Relaxed structures from a DFT study of Ti on Si's site at the Si core of the basal 90° Shockley partial in SiC (P63mc)

They can include metastable forms and reference structures, such as a clean host or a free molecule. Learned potentials proposed many of the starting structures, and made any amorphous part.

The defect in the dipole's cell (C448Si447Ti, charge -2), relaxed in r2SCAN:
896
Lattice="19.5304 -20.1947 -1.4829 17.7455 20.1947 1.5496 0 0 12.3107" pbc="T T T"
C 7.014 -2.982 -0.082
Si 5.337 -2.255 -0.096
C 19.111 -17.969 -0.002
Si 20.904 -17.345 -0.014
C 15.694 -15.425 0.02
C 20.989 -15.45 0.004
Si 17.463 -14.804 0.016
Si 22.778 -14.825 0.004
C 17.502 -12.908 0.026
C 22.818 -12.919 0.025
Si 15.736 -12.281 0.03
Si 21.043 -12.284 0.026
Si 26.39 -12.308 0.044
C 10.429 -10.423 0.03
C 15.737 -10.399 0.04
C 21.053 -10.389 0.038
C 26.401 -10.391 0.047
Si 13.962 -9.785 0.04
Si 19.272 -9.759 0.041
Si 24.621 -9.739 0.043
C 8.648 -7.957 0.006
C 24.618 -7.824 0.049
Si 10.42 -7.363 0.039
C 31.818 -5.32 0.045
Si 6.937 -4.857 -0.031
Si 28.184 -4.546 0.048
C 33.743 -2.81 0.029
C 28.179 -2.557 0.044
Si 31.966 -2.145 0.034
C 13.94 -7.904 0.052
C 19.25 -7.863 0.053
C 29.974 -7.819 0.054
Si 15.695 -7.261 0.057
Si 21.022 -7.227 0.052
Si 26.403 -7.162 0.05
C 10.412 -5.512 0.061
C 15.642 -5.377 0.075
C 20.965 -5.337 0.061
C 26.387 -5.244 0.052
Si 12.138 -4.823 0.08
Si 17.39 -4.727 0.072
Si 22.737 -4.684 0.058
C 12.082 -2.936 0.123
C 17.271 -2.835 0.086
C 22.61 -2.796 0.062
Si 15.479 -2.22 0.105
Si 20.787 -2.183 0.07
Si 26.203 -2.049 0.054
C 15.246 -0.334 0.13
C 20.548 -0.302 0.072
C 25.777 -0.216 0.062
Si 18.756 0.322 0.086
Si 10.32 -2.41 0.153
Si 13.424 0.278 0.184
C 9.896 -0.576 0.449
C 8.31 -0.56 1.102
Si 7.892 -2.394 1.443
C 2.939 -0.318 1.432
Si 4.763 0.293 1.377
C 4.942 2.184 1.44
Si 6.779 2.769 1.442
Si 18.249 -17.334 1.541
C 23.661 -15.469 1.539
Si 20.113 -14.811 1.547
Si 7.768 -7.357 1.539
C 7.781 -5.498 1.522
C 4.442 -2.877 1.455
Si 2.718 -2.214 1.465
Si 36.689 0.333 1.54
C 6.822 4.678 1.496
Si 10.43 10.447 1.543
C 15.802 12.31 1.538
C 21.101 12.281 1.537
Si 17.586 12.932 1.534
Si 22.873 12.882 1.537
Si 12.244 12.98 1.536
C 17.649 14.824 1.519
C 22.911 14.761 1.516
Si 14.101 15.49 1.523
Si 19.438 15.451 1.511
C 19.562 17.348 1.484
Si 17.816 17.996 1.495
C 18.335 -15.44 1.551
Si 14.831 -14.783 1.561
C 14.859 -12.896 1.568
C 20.155 -12.912 1.562
C 25.491 -12.942 1.576
Si 13.09 -12.281 1.569
Si 18.384 -12.283 1.566
Si 23.714 -12.29 1.568
C 13.088 -10.41 1.576
C 18.389 -10.394 1.578
C 23.727 -10.386 1.578
Si 11.312 -9.815 1.572
Si 16.613 -9.767 1.581
Si 21.943 -9.75 1.579
Si 27.292 -9.737 1.588
C 11.302 -7.95 1.579
C 16.587 -7.876 1.594
C 21.928 -7.848 1.589
C 27.297 -7.812 1.589
Si 13.053 -7.303 1.593
Si 18.351 -7.242 1.594
Si 23.708 -7.201 1.589
Si 29.08 -7.155 1.591
C 13.018 -5.427 1.615
C 18.292 -5.355 1.607
C 23.664 -5.307 1.595
C 29.094 -5.223 1.588
Si 9.543 -4.922 1.601
Si 14.751 -4.754 1.618
Si 20.052 -4.711 1.603
Si 30.931 -4.654 1.584
Si 25.446 -4.631 1.593
C 14.648 -2.861 1.644
C 19.926 -2.82 1.61
C 31.014 -2.766 1.576
C 25.342 -2.742 1.594
Si 18.122 -2.2 1.623
Si 34.674 -2.183 1.564
Si 23.48 -2.143 1.599
Si 29.216 -2.04 1.619
C 17.904 -0.316 1.631
C 23.175 -0.275 1.602
C 34.894 -0.29 1.553
Si 21.398 0.337 1.608
Si 31.411 0.384 1.585
Si 26.597 0.51 1.632
C 10.508 2.085 1.644
C 15.93 2.202 1.63
C 21.236 2.231 1.601
C 31.592 2.275 1.572
C 26.411 2.39 1.593
Si 12.301 2.77 1.638
Si 17.696 2.837 1.612
Si 22.983 2.87 1.594
Si 33.358 2.878 1.565
Si 28.161 2.976 1.586
C 12.235 4.674 1.596
C 17.61 4.727 1.591
C 22.916 4.759 1.583
C 28.178 4.849 1.579
Si 8.628 5.291 1.559
Si 14.019 5.333 1.592
Si 19.379 5.363 1.584
Si 24.667 5.418 1.58
Si 29.944 5.433 1.575
C 8.637 7.223 1.553
C 13.991 7.241 1.572
C 19.337 7.257 1.57
C 24.642 7.295 1.573
C 29.954 7.311 1.58
Si 12.204 7.869 1.566
Si 17.559 7.879 1.569
Si 22.871 7.887 1.569
Si 28.179 7.907 1.577
C 12.207 9.781 1.551
C 17.551 9.771 1.555
C 22.857 9.763 1.559
Si 15.777 10.409 1.551
Si 21.091 10.393 1.553
Si 26.398 10.371 1.566
C 9.558 -3.09 1.663
Si 12.866 -2.262 1.671
C 29.668 -0.237 1.709
Si 16.099 0.308 1.657
C 12.573 -0.378 1.752
Si 10.704 0.185 1.887
Si 7.493 0.206 2.751
C 5.624 -0.36 2.886
Si 6.936 -4.856 3.047
C 7.014 -2.982 2.995
Si 5.336 -2.255 2.981
Si 2.079 0.321 2.981
C 7.686 2.106 2.971
C 2.248 2.214 3.002
Si 4.059 2.828 2.988
Si 5.932 5.336 3.037
Si 22.073 15.42 3.046
C 16.904 17.363 3.039
C 19.114 -17.969 3.076
Si 20.906 -17.345 3.064
C 15.697 -15.423 3.097
C 20.99 -15.45 3.082
Si 17.465 -14.803 3.093
Si 22.779 -14.824 3.082
C 17.503 -12.907 3.104
C 22.818 -12.919 3.102
Si 15.737 -12.279 3.107
Si 21.043 -12.284 3.103
Si 26.39 -12.308 3.122
C 10.429 -10.421 3.108
C 15.737 -10.397 3.117
C 21.053 -10.389 3.116
C 26.4 -10.392 3.124
Si 13.962 -9.784 3.118
Si 19.272 -9.759 3.119
Si 24.62 -9.74 3.12
C 8.648 -7.956 3.084
C 13.94 -7.903 3.13
C 19.249 -7.863 3.131
C 24.616 -7.827 3.127
C 29.974 -7.819 3.131
Si 10.42 -7.363 3.117
Si 15.695 -7.261 3.135
Si 21.022 -7.227 3.13
Si 26.401 -7.165 3.128
C 10.412 -5.512 3.138
C 20.965 -5.338 3.139
C 26.383 -5.251 3.13
C 31.819 -5.318 3.124
Si 17.39 -4.728 3.15
Si 22.737 -4.685 3.136
Si 28.18 -4.555 3.132
C 22.612 -2.797 3.14
C 33.749 -2.812 3.107
C 28.166 -2.595 3.137
Si 20.789 -2.183 3.148
Si 26.206 -2.053 3.136
Si 31.975 -2.14 3.112
C 32.275 -0.26 3.109
Si 34.052 0.348 3.098
Si 24.016 0.362 3.142
C 34.217 2.241 3.1
C 23.852 2.258 3.133
C 29.009 2.388 3.126
Si 9.544 2.694 3.136
Si 20.352 2.849 3.14
Si 30.76 2.929 3.114
Si 25.568 2.954 3.133
C 9.528 4.629 3.115
C 14.932 4.711 3.135
C 20.27 4.738 3.125
C 25.542 4.827 3.122
C 30.815 4.812 3.114
Si 11.32 5.3 3.127
Si 16.708 5.353 3.127
Si 22.031 5.376 3.12
Si 27.302 5.45 3.116
C 11.31 7.223 3.106
C 16.67 7.252 3.11
C 21.994 7.266 3.11
C 27.294 7.32 3.115
Si 9.531 7.872 3.092
Si 14.885 7.874 3.108
Si 20.221 7.88 3.107
Si 25.52 7.901 3.112
C 9.538 9.793 3.082
C 14.882 9.773 3.093
C 20.207 9.766 3.094
C 25.511 9.767 3.105
Si 13.106 10.421 3.088
Si 18.439 10.402 3.091
Si 23.739 10.379 3.096
C 13.129 12.329 3.077
C 18.459 12.298 3.075
C 23.74 12.255 3.08
Si 14.921 12.947 3.074
Si 20.236 12.916 3.072
C 14.981 14.841 3.063
C 20.293 14.806 3.053
Si 16.781 15.467 3.056
C 15.642 -5.377 3.153
Si 12.139 -4.823 3.158
C 12.082 -2.936 3.201
C 17.271 -2.836 3.163
Si 10.32 -2.41 3.23
Si 15.479 -2.22 3.183
C 15.246 -0.334 3.208
C 20.552 -0.303 3.152
C 25.767 -0.227 3.151
Si 18.758 0.322 3.165
Si 28.788 0.516 3.194
C 13.24 2.171 3.188
C 18.595 2.216 3.152
Si 15.015 2.818 3.166
Si 13.423 0.278 3.262
C 9.896 -0.576 3.527
C 8.309 -0.56 4.18
C 4.442 -2.877 4.533
Si 7.891 -2.394 4.521
Si 2.718 -2.214 4.543
C 2.939 -0.318 4.51
Si 4.762 0.293 4.455
C 4.942 2.185 4.518
Si 6.779 2.769 4.52
Si 18.251 -17.333 4.619
C 23.661 -15.469 4.617
C 18.336 -15.44 4.629
Si 14.835 -14.779 4.638
Si 20.113 -14.811 4.625
C 14.861 -12.893 4.645
C 20.155 -12.911 4.64
Si 13.091 -12.279 4.647
Si 18.384 -12.283 4.644
Si 23.714 -12.29 4.646
Si 7.768 -7.356 4.617
C 7.781 -5.498 4.6
Si 34.68 -2.183 4.641
C 34.908 -0.291 4.632
Si 36.697 0.333 4.619
C 31.602 2.277 4.648
Si 33.365 2.88 4.642
C 6.822 4.679 4.574
Si 8.628 5.291 4.637
C 8.637 7.223 4.63
C 13.991 7.241 4.649
C 19.337 7.258 4.648
Si 12.204 7.869 4.643
Si 17.559 7.879 4.646
Si 22.87 7.888 4.647
C 12.207 9.781 4.629
C 17.551 9.771 4.632
C 22.856 9.763 4.636
Si 10.43 10.447 4.621
Si 15.777 10.409 4.629
Si 21.09 10.393 4.631
Si 26.398 10.372 4.644
C 15.802 12.309 4.615
C 21.101 12.281 4.614
Si 17.586 12.932 4.612
Si 22.873 12.883 4.614
Si 12.244 12.981 4.614
C 17.649 14.823 4.596
C 22.911 14.761 4.593
Si 14.103 15.489 4.601
Si 19.438 15.451 4.588
C 19.562 17.348 4.561
Si 17.817 17.996 4.572
C 18.02 19.892 4.556
C 25.491 -12.942 4.654
C 13.089 -10.409 4.655
C 18.389 -10.394 4.656
C 23.727 -10.386 4.656
Si 11.312 -9.814 4.65
Si 16.613 -9.767 4.659
Si 21.943 -9.751 4.657
Si 27.292 -9.737 4.666
C 11.302 -7.949 4.657
C 16.587 -7.876 4.672
C 21.927 -7.849 4.667
C 27.298 -7.813 4.667
Si 13.053 -7.303 4.671
Si 18.351 -7.242 4.672
Si 23.707 -7.202 4.667
Si 29.081 -7.157 4.669
C 13.018 -5.427 4.692
C 18.292 -5.355 4.685
C 23.663 -5.309 4.672
C 29.097 -5.23 4.666
Si 9.543 -4.922 4.679
Si 14.751 -4.754 4.696
Si 20.052 -4.711 4.68
Si 25.445 -4.633 4.671
Si 30.929 -4.649 4.661
C 9.558 -3.09 4.741
C 14.648 -2.861 4.721
C 19.926 -2.821 4.688
C 31.014 -2.758 4.654
C 25.341 -2.747 4.673
Si 12.866 -2.262 4.748
Si 18.122 -2.201 4.701
Si 23.483 -2.146 4.678
Si 29.22 -2.017 4.669
C 17.905 -0.316 4.709
C 23.182 -0.278 4.682
C 29.696 -0.186 4.684
Si 16.099 0.308 4.735
Si 21.403 0.336 4.688
Si 31.439 0.381 4.656
Si 26.683 0.508 4.664
C 10.508 2.085 4.722
C 15.93 2.202 4.708
C 21.237 2.23 4.679
C 26.431 2.382 4.665
Si 12.301 2.77 4.715
Si 17.696 2.836 4.69
Si 22.985 2.869 4.672
Si 28.166 3.01 4.66
C 12.235 4.674 4.674
C 17.61 4.727 4.669
C 22.916 4.759 4.661
C 28.179 4.87 4.655
Si 14.019 5.333 4.669
Si 19.378 5.363 4.662
Si 24.666 5.42 4.659
Si 29.948 5.442 4.653
C 24.641 7.297 4.652
C 29.955 7.318 4.657
Si 28.179 7.91 4.655
C 12.573 -0.378 4.829
Si 10.704 0.185 4.964
Si 7.493 0.207 5.829
C 5.623 -0.36 5.964
C 7.686 2.106 6.048
Si 20.906 -17.345 6.142
Si 6.936 -4.856 6.125
C 7.014 -2.982 6.073
Si 5.336 -2.255 6.059
Si 2.08 0.321 6.06
C 2.249 2.214 6.08
Si 4.059 2.828 6.066
Si 5.932 5.336 6.114
Si 20.236 12.916 6.15
C 14.982 14.84 6.14
C 20.293 14.806 6.131
Si 22.073 15.42 6.124
Si 16.782 15.466 6.133
C 16.908 17.361 6.116
C 19.114 -17.969 6.155
C 15.697 -15.423 6.174
C 20.99 -15.45 6.16
Si 17.465 -14.803 6.171
Si 22.779 -14.824 6.16
C 17.503 -12.907 6.182
C 22.818 -12.919 6.18
Si 15.737 -12.279 6.186
Si 21.043 -12.284 6.181
Si 26.39 -12.308 6.199
C 10.429 -10.421 6.187
C 15.737 -10.397 6.196
C 21.053 -10.389 6.194
C 26.4 -10.392 6.202
Si 13.962 -9.785 6.196
Si 19.272 -9.759 6.197
Si 24.62 -9.74 6.198
C 8.648 -7.956 6.162
C 13.94 -7.903 6.208
C 19.249 -7.863 6.208
C 24.617 -7.827 6.204
C 29.975 -7.821 6.209
Si 10.42 -7.363 6.195
Si 15.695 -7.261 6.213
Si 21.022 -7.227 6.208
Si 26.401 -7.164 6.206
C 10.412 -5.512 6.216
C 15.642 -5.377 6.23
C 20.965 -5.339 6.217
C 26.385 -5.25 6.208
C 31.819 -5.316 6.201
Si 12.138 -4.823 6.235
Si 17.391 -4.728 6.227
Si 22.736 -4.686 6.213
Si 28.183 -4.552 6.203
C 17.271 -2.836 6.241
C 22.611 -2.799 6.217
C 33.753 -2.814 6.184
C 28.175 -2.589 6.198
Si 20.789 -2.184 6.225
Si 26.21 -2.05 6.209
Si 31.981 -2.14 6.189
C 20.552 -0.303 6.228
C 32.293 -0.263 6.182
C 25.805 -0.225 6.216
Si 18.758 0.322 6.242
Si 34.062 0.347 6.175
Si 24.038 0.357 6.217
Si 28.818 0.542 6.177
C 18.595 2.215 6.229
C 34.221 2.241 6.177
C 23.857 2.255 6.208
C 29.022 2.414 6.19
Si 9.544 2.694 6.214
Si 15.015 2.818 6.244
Si 20.352 2.849 6.217
Si 25.575 2.944 6.202
Si 30.769 2.939 6.186
C 9.528 4.629 6.193
C 14.932 4.711 6.213
C 20.27 4.738 6.202
C 25.544 4.822 6.196
C 30.821 4.821 6.19
Si 11.32 5.3 6.204
Si 16.708 5.353 6.205
Si 22.031 5.376 6.197
Si 27.3 5.456 6.193
C 11.311 7.223 6.184
C 16.67 7.252 6.188
C 21.993 7.266 6.187
C 27.293 7.323 6.194
Si 9.531 7.872 6.17
Si 14.885 7.874 6.186
Si 20.22 7.88 6.185
Si 25.52 7.904 6.189
C 9.538 9.793 6.159
C 14.882 9.773 6.17
C 20.207 9.766 6.172
C 25.511 9.769 6.183
Si 13.105 10.421 6.166
Si 18.439 10.403 6.168
Si 23.739 10.38 6.174
C 13.129 12.329 6.155
C 18.459 12.298 6.153
C 23.74 12.256 6.158
Si 14.921 12.947 6.152
C 12.082 -2.936 6.279
Si 10.32 -2.41 6.308
Si 15.479 -2.22 6.26
C 15.246 -0.334 6.285
Si 13.423 0.278 6.34
C 13.24 2.171 6.266
C 9.896 -0.576 6.605
C 8.309 -0.56 7.258
Si 4.762 0.293 7.533
C 4.442 -2.877 7.611
Si 7.891 -2.394 7.598
Si 2.718 -2.214 7.621
C 2.939 -0.318 7.589
C 4.942 2.185 7.596
Si 6.779 2.77 7.598
C 19.563 17.348 7.64
C 18.022 19.892 7.637
Si 18.249 -17.333 7.697
C 23.661 -15.469 7.694
C 18.335 -15.44 7.707
Si 14.831 -14.784 7.715
Si 20.113 -14.812 7.703
C 14.859 -12.896 7.723
C 20.155 -12.912 7.718
C 25.491 -12.942 7.732
Si 13.09 -12.281 7.726
Si 18.384 -12.284 7.722
Si 23.714 -12.29 7.723
C 13.088 -10.41 7.733
C 18.389 -10.394 7.734
C 23.727 -10.386 7.734
Si 11.312 -9.815 7.728
Si 16.613 -9.767 7.737
Si 21.943 -9.751 7.735
Si 27.292 -9.738 7.744
C 11.302 -7.95 7.734
C 16.587 -7.876 7.75
C 21.927 -7.849 7.744
C 27.298 -7.813 7.744
Si 7.768 -7.357 7.694
Si 13.053 -7.303 7.748
Si 18.351 -7.242 7.75
Si 23.707 -7.202 7.744
Si 29.081 -7.157 7.746
C 7.781 -5.498 7.678
C 23.662 -5.309 7.75
C 29.097 -5.23 7.742
Si 25.445 -4.633 7.747
Si 30.929 -4.649 7.739
C 31.014 -2.758 7.73
C 25.341 -2.747 7.748
Si 34.679 -2.183 7.719
Si 29.219 -2.018 7.719
C 34.907 -0.291 7.714
C 29.691 -0.186 7.678
Si 36.696 0.333 7.699
Si 31.437 0.381 7.707
C 31.601 2.277 7.722
C 26.431 2.382 7.739
Si 22.985 2.869 7.744
Si 33.364 2.879 7.717
Si 28.166 3.01 7.723
C 6.822 4.679 7.651
C 17.61 4.727 7.746
C 22.916 4.759 7.736
C 28.179 4.869 7.729
Si 8.628 5.291 7.715
Si 14.019 5.333 7.747
Si 19.378 5.363 7.739
Si 24.666 5.42 7.732
Si 29.947 5.442 7.728
C 8.637 7.223 7.708
C 13.991 7.241 7.727
C 19.337 7.258 7.726
C 24.641 7.297 7.728
C 29.955 7.317 7.735
Si 12.204 7.869 7.721
Si 17.559 7.879 7.724
Si 22.87 7.888 7.724
Si 28.179 7.91 7.734
C 12.207 9.78 7.706
C 17.551 9.771 7.71
C 22.856 9.763 7.714
Si 10.43 10.447 7.699
Si 15.777 10.409 7.707
Si 21.09 10.393 7.708
Si 26.398 10.372 7.722
C 15.802 12.309 7.693
C 21.101 12.281 7.692
Si 17.586 12.932 7.69
Si 22.873 12.883 7.692
Si 12.244 12.982 7.692
C 17.649 14.823 7.674
C 22.911 14.761 7.671
Si 14.104 15.489 7.678
Si 19.438 15.451 7.666
Si 17.818 17.996 7.65
C 13.018 -5.427 7.77
C 18.292 -5.355 7.763
Si 9.543 -4.922 7.756
Si 14.751 -4.754 7.774
Si 20.052 -4.711 7.758
C 9.558 -3.09 7.819
C 14.648 -2.861 7.799
C 19.926 -2.821 7.765
Si 12.866 -2.262 7.826
Si 18.122 -2.201 7.778
Si 23.483 -2.146 7.753
C 17.905 -0.316 7.786
C 23.182 -0.278 7.754
Si 16.099 0.308 7.812
Si 21.403 0.336 7.762
Si 26.675 0.509 7.769
C 10.508 2.085 7.8
C 15.93 2.202 7.785
C 21.237 2.23 7.755
Si 12.301 2.77 7.793
Si 17.696 2.836 7.767
C 12.235 4.674 7.752
C 12.573 -0.378 7.907
Si 10.704 0.185 8.042
Si 7.493 0.207 8.907
C 5.624 -0.36 9.042
Si 5.337 -2.255 9.137
Si 2.079 0.321 9.139
C 7.686 2.106 9.126
Si 4.059 2.828 9.144
C 19.111 -17.969 9.233
Si 20.904 -17.345 9.22
C 20.989 -15.45 9.238
Si 17.463 -14.804 9.248
Si 22.778 -14.825 9.238
C 8.648 -7.957 9.239
Si 6.936 -4.857 9.203
C 7.014 -2.982 9.151
Si 28.792 0.516 9.167
C 2.248 2.214 9.158
Si 5.932 5.336 9.192
Si 9.531 7.872 9.248
C 9.538 9.793 9.237
C 14.882 9.773 9.248
C 20.207 9.766 9.249
Si 13.105 10.421 9.243
Si 18.439 10.402 9.246
C 13.129 12.329 9.232
C 18.459 12.298 9.231
C 23.74 12.255 9.235
Si 14.921 12.947 9.23
Si 20.236 12.916 9.228
C 14.982 14.84 9.219
C 20.293 14.806 9.209
Si 22.073 15.42 9.202
Si 16.782 15.466 9.211
C 16.908 17.362 9.195
C 15.694 -15.425 9.251
C 17.502 -12.908 9.259
C 22.818 -12.919 9.258
Si 15.735 -12.281 9.263
Si 21.043 -12.285 9.259
Si 26.39 -12.308 9.277
C 10.429 -10.423 9.264
C 15.737 -10.399 9.273
C 21.053 -10.39 9.272
C 26.4 -10.392 9.28
Si 13.962 -9.785 9.274
Si 19.272 -9.759 9.274
Si 24.62 -9.74 9.276
C 13.94 -7.904 9.286
C 19.25 -7.863 9.286
C 24.616 -7.827 9.282
C 29.974 -7.819 9.287
Si 10.42 -7.363 9.272
Si 15.695 -7.261 9.291
Si 21.022 -7.227 9.285
Si 26.4 -7.165 9.283
C 10.412 -5.512 9.294
C 15.642 -5.377 9.308
C 20.965 -5.338 9.294
C 26.383 -5.251 9.285
C 31.819 -5.317 9.278
Si 12.138 -4.823 9.313
Si 17.39 -4.728 9.305
Si 22.737 -4.685 9.29
Si 28.179 -4.555 9.275
C 17.271 -2.836 9.318
C 22.612 -2.797 9.294
C 33.749 -2.812 9.261
C 28.165 -2.595 9.26
Si 15.479 -2.22 9.338
Si 20.789 -2.183 9.302
Si 26.207 -2.053 9.282
Si 31.975 -2.14 9.266
C 20.552 -0.303 9.304
C 32.272 -0.259 9.255
C 25.767 -0.226 9.28
Si 18.758 0.322 9.319
Si 34.051 0.348 9.251
Si 24.015 0.363 9.291
C 13.24 2.171 9.343
C 18.595 2.216 9.307
C 34.217 2.24 9.255
C 23.852 2.259 9.284
C 29.007 2.386 9.255
Si 9.544 2.694 9.292
Si 15.015 2.818 9.321
Si 20.352 2.849 9.293
Si 30.759 2.929 9.259
Si 25.567 2.954 9.272
C 9.528 4.629 9.271
C 14.932 4.711 9.29
C 20.27 4.738 9.279
C 25.542 4.827 9.27
C 30.815 4.812 9.265
Si 11.32 5.3 9.282
Si 16.708 5.353 9.283
Si 22.031 5.376 9.274
Si 27.302 5.45 9.271
C 11.311 7.223 9.262
C 16.67 7.252 9.266
C 21.994 7.265 9.264
C 27.294 7.319 9.272
Si 14.885 7.874 9.263
Si 20.221 7.88 9.262
Si 25.52 7.901 9.267
C 25.511 9.767 9.261
Si 23.739 10.379 9.251
C 12.082 -2.936 9.356
Si 10.32 -2.41 9.386
C 15.246 -0.334 9.363
Si 13.423 0.278 9.417
C 9.896 -0.576 9.682
C 8.31 -0.56 10.335
Si 4.763 0.293 10.611
C 4.442 -2.877 10.688
Si 7.892 -2.394 10.676
Si 2.718 -2.214 10.698
C 2.94 -0.318 10.666
C 29.662 -0.235 10.658
C 4.942 2.184 10.673
Si 6.779 2.769 10.676
C 6.822 4.678 10.729
C 22.911 14.761 10.749
Si 19.438 15.451 10.744
C 19.562 17.348 10.718
Si 17.817 17.996 10.729
C 18.02 19.892 10.717
Si 18.244 -17.335 10.775
C 23.661 -15.469 10.772
C 18.333 -15.441 10.784
Si 14.831 -14.784 10.793
Si 20.111 -14.812 10.78
C 14.859 -12.897 10.801
C 20.154 -12.912 10.795
C 25.491 -12.942 10.809
Si 13.089 -12.284 10.803
Si 18.383 -12.284 10.8
Si 23.714 -12.29 10.801
C 13.088 -10.412 10.81
C 18.389 -10.394 10.811
C 23.727 -10.386 10.812
Si 11.312 -9.816 10.805
Si 16.613 -9.767 10.814
Si 21.943 -9.75 10.812
Si 27.292 -9.737 10.822
C 11.302 -7.95 10.812
C 16.587 -7.877 10.827
C 21.928 -7.848 10.822
C 27.297 -7.812 10.822
Si 7.768 -7.357 10.772
Si 13.053 -7.303 10.826
Si 18.351 -7.242 10.827
Si 23.708 -7.201 10.822
Si 29.08 -7.155 10.825
C 7.781 -5.499 10.756
C 13.018 -5.427 10.848
C 18.292 -5.355 10.84
C 23.664 -5.307 10.828
C 29.094 -5.223 10.82
Si 9.543 -4.922 10.834
Si 20.052 -4.711 10.836
Si 30.93 -4.653 10.816
Si 25.446 -4.631 10.825
C 19.926 -2.82 10.843
C 31.012 -2.765 10.808
C 25.343 -2.741 10.827
Si 34.674 -2.183 10.797
Si 23.48 -2.144 10.833
Si 29.215 -2.04 10.771
C 23.176 -0.275 10.834
C 34.893 -0.29 10.792
Si 21.398 0.337 10.842
Si 36.689 0.333 10.777
Si 31.409 0.385 10.781
Si 26.589 0.508 10.803
C 21.236 2.231 10.833
C 31.591 2.276 10.798
C 26.41 2.39 10.812
Si 17.696 2.837 10.845
Si 22.983 2.871 10.823
Si 33.358 2.878 10.794
Si 28.16 2.974 10.8
C 12.235 4.674 10.829
C 17.61 4.727 10.824
C 22.916 4.759 10.814
C 28.178 4.848 10.806
Si 8.628 5.291 10.792
Si 14.019 5.333 10.825
Si 19.379 5.363 10.817
Si 24.667 5.418 10.811
Si 29.944 5.433 10.807
C 8.637 7.223 10.786
C 13.991 7.241 10.805
C 19.337 7.257 10.803
C 24.642 7.295 10.806
C 29.954 7.311 10.812
Si 12.204 7.869 10.799
Si 17.559 7.879 10.802
Si 22.871 7.887 10.802
Si 28.179 7.907 10.812
C 12.207 9.781 10.784
C 17.551 9.771 10.788
C 22.857 9.763 10.791
Si 10.43 10.447 10.777
Si 15.777 10.409 10.785
Si 21.091 10.393 10.786
Si 26.398 10.371 10.8
C 15.802 12.309 10.771
C 21.101 12.281 10.77
Si 17.586 12.932 10.767
Si 22.873 12.882 10.77
Si 12.244 12.981 10.769
C 17.649 14.824 10.752
Si 14.103 15.49 10.756
Si 14.751 -4.754 10.851
C 9.558 -3.09 10.896
C 14.648 -2.861 10.877
Si 12.866 -2.262 10.904
Si 18.121 -2.2 10.856
C 17.904 -0.316 10.863
Si 16.099 0.308 10.89
C 10.508 2.085 10.877
C 15.93 2.202 10.863
Si 12.301 2.77 10.871
C 12.573 -0.378 10.985
Si 10.704 0.185 11.12
Si 7.493 0.206 11.984
C 5.624 -0.36 12.119
Si 2.079 0.321 12.216
C 7.687 2.106 12.204
C 2.248 2.213 12.235
Si 4.058 2.827 12.221
C 32.236 -0.259 12.337
Si 34.032 0.347 12.33
Ti 28.765 0.396 12.341
C 34.209 2.239 12.333
C 29.007 2.4 12.347
Si 30.759 2.926 12.343
C 9.528 4.629 12.348
C 30.816 4.81 12.345
Si 5.932 5.336 12.27
Si 27.304 5.441 12.349
C 11.31 7.223 12.339
C 16.67 7.252 12.343
C 21.994 7.265 12.342
C 27.295 7.313 12.349
Si 9.531 7.872 12.325
Si 14.885 7.874 12.341
Si 20.221 7.88 12.34
Si 25.521 7.899 12.345
C 9.538 9.793 12.315
C 14.883 9.773 12.326
C 20.207 9.766 12.327
C 25.512 9.766 12.338
Si 13.106 10.421 12.321
Si 18.439 10.402 12.324
Si 23.74 10.378 12.329
C 13.129 12.329 12.31
C 18.459 12.298 12.309
C 23.74 12.255 12.313
Si 14.921 12.947 12.308
Si 20.236 12.916 12.305
C 14.981 14.841 12.296
C 20.293 14.806 12.286
Si 22.073 15.42 12.28
Si 16.781 15.467 12.289
C 16.904 17.363 12.272
Si 24.014 0.367 12.373
C 13.24 2.171 12.421
C 18.595 2.216 12.385
C 23.849 2.259 12.364
Si 9.544 2.694 12.37
Si 15.015 2.818 12.399
Si 20.352 2.849 12.372
Si 25.565 2.951 12.358
C 14.932 4.711 12.368
C 20.271 4.738 12.358
C 25.542 4.823 12.352
Si 11.32 5.3 12.36
Si 16.708 5.353 12.36
Si 22.032 5.376 12.353
C 18.019 19.891 13.792
